Relaxed structures: Pm-3m SrMg(100) on Fm-3m ZrN(100)

5 cells of SrMg(100) on 8 of ZrN(100), with [02-1] along [001]; the film is strained by −2.0% and −2.0% in the plane and +2.2% along its normal. The learned potential PET-MAD placed the film on the substrate, for up to three pairs of terminations. DFT then relaxed up to 6 Å on each side of the interface, with the rest of the substrate held and the rest of the film rigid, and the same atoms of each slab alone.

The interface (15 Mg, 48 N, 15 Sr and 48 Zr atoms), relaxed in r2SCAN+rVV10:
126
Lattice="6.4773 6.4773 0 -6.4773 6.4773 0 0 0 38.4" pbc="T T F"
N -3.234 3.24 7.046
N 0.004 3.24 7.046
N -6.473 6.478 7.046
N -3.234 6.478 7.046
N 0.004 6.478 7.046
N 3.243 6.478 7.046
N -3.234 9.717 7.046
N 0.004 9.717 7.046
Zr -1.618 1.62 7.25
Zr 1.621 1.62 7.25
Zr -4.856 4.858 7.25
Zr -1.618 4.858 7.25
Zr 1.621 4.858 7.25
Zr 4.86 4.858 7.25
Zr -1.618 8.097 7.25
Zr 1.621 8.097 7.25
N -1.617 1.619 9.401
Zr -0.001 3.237 9.434
Zr 3.238 3.237 9.434
N -4.856 4.857 9.401
N -1.617 4.857 9.401
N 1.621 4.857 9.401
Zr -3.239 6.476 9.434
Zr 0 6.476 9.434
Zr 3.238 6.476 9.434
Zr 6.477 6.476 9.434
N -4.856 8.096 9.401
N -1.617 8.096 9.401
N 1.621 8.096 9.401
Zr -0.001 9.715 9.434
Zr 3.238 9.715 9.434
N -1.617 11.335 9.401
N 0 0 11.711
Zr -1.619 1.619 11.711
Zr 1.619 1.619 11.711
N -3.239 3.239 11.711
N 0 3.239 11.711
N 3.239 3.239 11.711
Zr -4.858 4.858 11.711
Zr -1.619 4.858 11.711
Zr 1.619 4.858 11.711
Zr 4.858 4.858 11.711
N -3.239 6.477 11.711
N 0 6.477 11.711
N 3.239 6.477 11.711
Zr -1.619 8.097 11.711
Zr 1.619 8.097 11.711
N 0 9.716 11.711
Zr 0 0 14.001
N -1.619 1.619 14.001
N 1.619 1.619 14.001
Zr -3.239 3.239 14.001
Zr 0 3.239 14.001
Zr 3.239 3.239 14.001
N -4.858 4.858 14.001
N -1.619 4.858 14.001
N 1.619 4.858 14.001
N 4.858 4.858 14.001
Zr -3.239 6.477 14.001
Zr 0 6.477 14.001
Zr 3.239 6.477 14.001
N -1.619 8.097 14.001
N 1.619 8.097 14.001
Zr 0 9.716 14.001
N 0.003 0.007 16.35
Zr -4.842 4.865 16.295
Zr -1.631 4.865 16.27
Zr 1.604 4.857 16.255
Zr 4.861 4.865 16.28
Zr -4.854 8.091 16.257
Zr -1.633 8.094 16.291
Zr 1.612 8.094 16.282
Zr 4.856 8.095 16.288
N -0.002 9.715 16.341
N -0.008 3.236 16.376
N 3.234 3.248 16.361
N -3.238 6.482 16.382
N -0.013 6.479 16.368
N 3.231 6.471 16.353
N 3.241 9.711 16.359
N 4.865 4.873 18.526
N -1.645 8.13 18.55
N 4.845 8.092 18.524
N 1.617 1.638 18.562
Zr -3.223 3.243 18.586
Zr 0.013 3.251 18.586
Zr 3.192 3.258 18.569
N -4.841 4.841 18.553
N 1.599 4.842 18.554
N -1.611 4.86 18.602
Zr 3.201 6.449 18.572
Zr -6.432 6.497 18.572
Zr -3.241 6.486 18.633
Zr -0.023 6.451 18.576
N 1.603 8.078 18.552
Zr -0.003 9.717 18.572
Mg 4.799 8.04 20.673
Mg -1.441 11.468 20.704
Mg 1.507 8.002 20.788
Mg -1.723 8.272 20.764
Mg 1.667 11.16 20.797
Sr -1.475 5.148 21.868
Sr -5.15 7.653 22.232
Sr 2.455 4.909 22.778
Sr -0.211 9.812 23.322
Sr 3.429 8.681 23.521
Mg -4.11 5.253 24.816
Mg -0.087 3.431 24.994
Mg 5.183 6.13 25.039
Mg 0.713 6.954 24.985
Mg -2.901 8.339 24.971
Sr 2.35 4.692 27.297
Sr -1.536 5.987 27.297
Sr -5.423 7.283 27.297
Sr 3.646 8.578 27.297
Sr -0.241 9.874 27.297
Mg -0.245 3.392 29.427
Mg -4.131 4.688 29.427
Mg 4.937 5.983 29.427
Mg 1.051 7.279 29.427
Mg -2.835 8.574 29.427
Sr 2.346 4.689 31.544
Sr -1.541 5.984 31.544
Sr -5.427 7.279 31.544
Sr 3.641 8.575 31.544
Sr -0.245 9.87 31.544

The strained slab of Pm-3m SrMg(100) alone (15 Mg and 15 Sr atoms), relaxed in r2SCAN+rVV10:
30
Lattice="6.4773 6.4773 0 -6.4773 6.4773 0 0 0 24" pbc="T T F"
Mg -0.19 3.547 6.598
Mg -4.235 4.568 6.574
Mg 4.606 5.904 6.604
Mg 1.124 7.23 6.611
Mg -3.019 8.9 6.592
Sr -1.661 6.065 8.684
Sr -5.538 7.296 8.677
Sr -0.335 9.898 8.741
Sr 3.588 8.625 8.756
Sr 2.225 4.742 8.875
Mg -0.361 3.431 10.94
Mg -4.226 4.746 10.913
Mg -2.938 8.591 10.935
Mg 4.869 6.036 10.951
Mg 0.932 7.346 10.951
Sr 2.246 4.735 13.08
Sr -1.641 6.031 13.08
Sr -5.527 7.326 13.08
Sr 3.541 8.622 13.08
Sr -0.345 9.917 13.08
Mg -0.349 3.436 15.21
Mg -4.235 4.731 15.21
Mg 4.833 6.027 15.21
Mg 0.947 7.322 15.21
Mg -2.94 8.618 15.21
Sr 2.241 4.732 17.327
Sr -1.645 6.027 17.327
Sr -5.531 7.323 17.327
Sr 3.537 8.618 17.327
Sr -0.35 9.914 17.327

The interface (15 Mg, 48 N, 15 Sr and 48 Zr atoms), relaxed in r2SCAN+rVV10:
126
Lattice="6.4773 6.4773 0 -6.4773 6.4773 0 0 0 38.4" pbc="T T F"
N -3.234 3.24 6.662
N 0.004 3.24 6.662
N -6.473 6.478 6.662
N -3.234 6.478 6.662
N 0.004 6.478 6.662
N 3.243 6.478 6.662
N -3.234 9.717 6.662
N 0.004 9.717 6.662
Zr -1.618 1.62 6.865
Zr 1.621 1.62 6.865
Zr -4.856 4.858 6.865
Zr -1.618 4.858 6.865
Zr 1.621 4.858 6.865
Zr 4.86 4.858 6.865
Zr -1.618 8.097 6.865
Zr 1.621 8.097 6.865
N -1.617 1.619 9.017
Zr -0.001 3.237 9.05
Zr 3.238 3.237 9.05
N -4.856 4.857 9.017
N -1.617 4.857 9.017
N 1.621 4.857 9.017
Zr -3.239 6.476 9.05
Zr 0 6.476 9.05
Zr 3.238 6.476 9.05
Zr 6.477 6.476 9.05
N -4.856 8.096 9.017
N -1.617 8.096 9.017
N 1.621 8.096 9.017
Zr -0.001 9.715 9.05
Zr 3.238 9.715 9.05
N -1.617 11.335 9.017
N 0 0 11.327
Zr -1.619 1.619 11.327
Zr 1.619 1.619 11.327
N -3.239 3.239 11.327
N 0 3.239 11.327
N 3.239 3.239 11.327
Zr -4.858 4.858 11.327
Zr -1.619 4.858 11.327
Zr 1.619 4.858 11.327
Zr 4.858 4.858 11.327
N -3.239 6.477 11.327
N 0 6.477 11.327
N 3.239 6.477 11.327
Zr -1.619 8.097 11.327
Zr 1.619 8.097 11.327
N 0 9.716 11.327
Zr 0 0 13.617
N -1.619 1.619 13.617
N 1.619 1.619 13.617
Zr -3.239 3.239 13.617
Zr 0 3.239 13.617
Zr 3.239 3.239 13.617
N -4.858 4.858 13.617
N -1.619 4.858 13.617
N 1.619 4.858 13.617
N 4.858 4.858 13.617
Zr -3.239 6.477 13.617
Zr 0 6.477 13.617
Zr 3.239 6.477 13.617
N -1.619 8.097 13.617
N 1.619 8.097 13.617
Zr 0 9.716 13.617
Zr 1.641 1.659 15.838
Zr -4.819 4.839 15.839
Zr 4.817 8.117 15.837
Zr -1.637 11.295 15.838
N 0 0.001 15.858
N -3.24 3.239 15.934
N -0.015 3.233 15.937
N 3.239 3.239 15.934
Zr -1.61 4.89 15.895
Zr 1.588 4.869 15.893
N -3.245 6.492 15.94
N 3.244 6.463 15.936
Zr -1.588 8.085 15.895
Zr 1.606 8.067 15.894
N 0.014 9.722 15.94
N 0 6.476 16
Zr -0.002 0.005 17.95
Zr -0.058 3.184 18.105
Zr 3.24 3.24 18.092
Zr 3.293 6.42 18.103
Zr -3.294 6.535 18.112
Zr 3.237 9.715 18.092
Zr 0.056 9.771 18.11
N 1.577 1.631 18.174
N -4.852 4.903 18.178
Zr 0 6.473 18.223
N 4.846 8.055 18.174
N -1.575 11.329 18.174
N 1.6 4.816 18.285
N -1.662 4.876 18.286
N -1.599 8.137 18.287
N 1.659 8.075 18.285
Sr 1.461 4.112 21.118
Sr -2.324 4.997 21.121
Sr 2.339 7.914 21.114
Sr -1.457 8.774 21.117
Sr 0.02 12.879 21.201
Mg -1.2 2.496 23.273
Mg 3.935 5.234 23.29
Mg 0.015 6.451 23.346
Mg -3.933 7.655 23.29
Mg 1.219 10.364 23.301
Sr 1.326 3.853 25.477
Sr -2.578 5.117 25.473
Sr 2.598 7.764 25.482
Sr -1.319 9.029 25.479
Sr 0.007 12.917 25.538
Mg -1.289 2.554 27.687
Mg 3.893 5.145 27.687
Mg 0.007 6.441 27.687
Mg -3.88 7.736 27.687
Mg 1.302 10.327 27.687
Sr 1.3 3.845 29.824
Sr -2.587 5.141 29.824
Sr 2.595 7.731 29.824
Sr -1.291 9.027 29.824
Sr 0.004 12.913 29.824
Mg -1.29 2.549 31.942
Mg 3.892 5.14 31.942
Mg 0.005 6.435 31.942
Mg -3.881 7.731 31.942
Mg 1.301 10.322 31.942

The strained slab of Pm-3m SrMg(100) alone (15 Mg and 15 Sr atoms), relaxed in r2SCAN+rVV10:
30
Lattice="6.4773 6.4773 0 -6.4773 6.4773 0 0 0 24" pbc="T T F"
Sr 1.298 3.851 6.594
Sr -2.587 5.146 6.597
Sr 2.601 7.734 6.592
Sr -1.288 9.033 6.587
Sr 0.009 12.92 6.6
Mg -1.291 2.556 8.715
Mg 3.891 5.141 8.713
Mg 0.005 6.445 8.713
Mg -3.876 7.743 8.713
Mg 1.301 10.32 8.713
Sr 1.299 3.85 10.902
Sr -2.587 5.145 10.901
Sr 2.598 7.734 10.903
Sr -1.29 9.032 10.904
Sr 0.006 12.917 10.898
Mg -1.291 2.554 13.058
Mg 3.891 5.144 13.058
Mg 0.004 6.44 13.058
Mg -3.882 7.735 13.058
Mg 1.3 10.326 13.058
Sr 1.297 3.844 15.196
Sr -2.589 5.14 15.196
Sr 2.593 7.731 15.196
Sr -1.294 9.026 15.196
Sr 0.002 12.913 15.196
Mg -1.293 2.548 17.313
Mg 3.889 5.139 17.313
Mg 0.003 6.435 17.313
Mg -3.884 7.73 17.313
Mg 1.298 10.321 17.313
